Relaxed crystal structures

La2Mo2Te5 (P4/mmm), relaxed in r2SCAN+rVV10:
{"group": "P4/mmm", "cell": {"a": 11.156, "c": 4.345}, "sites": [["La", "4l", 0.3009, 0, 0], ["Mo", "4k", 0.3883, 0.3883, 0.5], ["Te", "2e", 0, 0.5, 0.5], ["Te", "4k", 0.1927, 0.1927, 0.5], ["Te", "4n", 0.262, 0.5, 0]]}

La2Mo2Te5 (Pmma), relaxed in r2SCAN+rVV10:
{"group": "Pmma", "cell": {"a": 4.491, "b": 4.497, "c": 100.392}, "sites": [["Mo", "2e", 0.25, 0, 0.0078], ["Mo", "2f", 0.75, 0.5, 0.0078], ["Mo", "2e", 0.75, 0, 0.0233], ["Mo", "2f", 0.25, 0.5, 0.0233], ["Mo", "2e", 0.25, 0, 0.0384], ["Mo", "2f", 0.75, 0.5, 0.0384], ["Mo", "2e", 0.75, 0, 0.0541], ["Mo", "2f", 0.25, 0.5, 0.0544], ["Te", "2e", 0.25, 0, 0.0706], ["Te", "2f", 0.75, 0.5, 0.0706], ["La", "2e", 0.75, 0, 0.0982], ["Te", "2f", 0.25, 0.5, 0.1057], ["Te", "2e", 0.75, 0, 0.1306], ["La", "2f", 0.25, 0.5, 0.1395], ["Te", "2e", 0.25, 0, 0.1645], ["Te", "2f", 0.75, 0.5, 0.1645], ["La", "2e", 0.75, 0, 0.1906], ["Te", "2f", 0.25, 0.5, 0.1986], ["Te", "2e", 0.75, 0, 0.223], ["La", "2f", 0.25, 0.5, 0.2325], ["Te", "2e", 0.25, 0, 0.2578], ["Te", "2f", 0.75, 0.5, 0.2577], ["Te", "2e", 0.75, 0, 0.2948], ["Te", "2f", 0.25, 0.5, 0.2947], ["La", "2e", 0.25, 0, 0.3201], ["Te", "2f", 0.75, 0.5, 0.3295], ["Te", "2e", 0.25, 0, 0.3539], ["La", "2f", 0.75, 0.5, 0.3621], ["Te", "2e", 0.75, 0, 0.3881], ["Te", "2f", 0.25, 0.5, 0.3882], ["La", "2e", 0.25, 0, 0.4142], ["Te", "2f", 0.75, 0.5, 0.4223], ["Te", "2e", 0.25, 0, 0.4467], ["La", "2f", 0.75, 0.5, 0.4561], ["Te", "2e", 0.75, 0, 0.4815], ["Te", "2f", 0.25, 0.5, 0.4815]]}

La2Mo2Te5 (P21/m), relaxed in r2SCAN+rVV10:
{"group": "P2_1/m", "cell": {"a": 8.709, "b": 4.556, "c": 42.824, "beta": 90.92}, "sites": [["La", "2e", 0.7332, 0.75, 0.0172], ["La", "2e", 0.1362, 0.25, 0.084], ["La", "2e", 0.6386, 0.25, 0.1203], ["La", "2e", 0.2451, 0.75, 0.1864], ["La", "2e", 0.7929, 0.25, 0.2217], ["La", "2e", 0.3531, 0.75, 0.2882], ["Te", "2e", 0.122, 0.75, 0.0277], ["Te", "2e", 0.5073, 0.25, 0.0445], ["Te", "2e", 0.8512, 0.75, 0.0899], ["Te", "2e", 0.3547, 0.75, 0.114], ["Te", "2e", 0.0167, 0.25, 0.1591], ["Te", "2e", 0.6324, 0.75, 0.1773], ["Te", "2e", 0.3882, 0.25, 0.2335], ["Te", "2e", 0.0187, 0.75, 0.2477], ["Te", "2e", 0.6288, 0.25, 0.2889], ["Te", "2e", 0.6025, 0.25, 0.4282], ["Te", "2e", 0.3384, 0.75, 0.48], ["Te", "2e", 0.9846, 0.25, 0.4587], ["Te", "2e", 0.8956, 0.75, 0.3844], ["Te", "2e", 0.1506, 0.25, 0.3305], ["Te", "2e", 0.521, 0.75, 0.3558], ["Mo", "2e", 0.4165, 0.75, 0.4171], ["Mo", "2e", 0.2912, 0.25, 0.4414], ["Mo", "2e", 0.121, 0.75, 0.4311], ["Mo", "2e", 0.0803, 0.25, 0.3962], ["Mo", "2e", 0.2076, 0.75, 0.372], ["Mo", "2e", 0.3723, 0.25, 0.3819]]}

La2Mo2Te5 (C2/m), relaxed in r2SCAN+rVV10:
{"group": "C2/m", "cell": {"a": 18.763, "b": 4.539, "c": 19.407, "beta": 102.5}, "sites": [["La", "4i", 0.0396, 0, 0.2594], ["La", "4i", 0.2094, 0, 0.7859], ["La", "4i", 0.3697, 0, 0.9908], ["Mo", "4i", 0.1731, 0, 0.4528], ["Mo", "4i", 0.2595, 0, 0.5801], ["Mo", "4i", 0.3163, 0, 0.4672], ["Te", "2a", 0, 0, 0], ["Te", "4i", 0.0816, 0, 0.8876], ["Te", "4i", 0.108, 0, 0.5697], ["Te", "4i", 0.2259, 0, 0.3264], ["Te", "4i", 0.2431, 0, 0.0889], ["Te", "4i", 0.3901, 0, 0.8231], ["Te", "4i", 0.4133, 0, 0.2696], ["Te", "4i", 0.4165, 0, 0.5988]]}
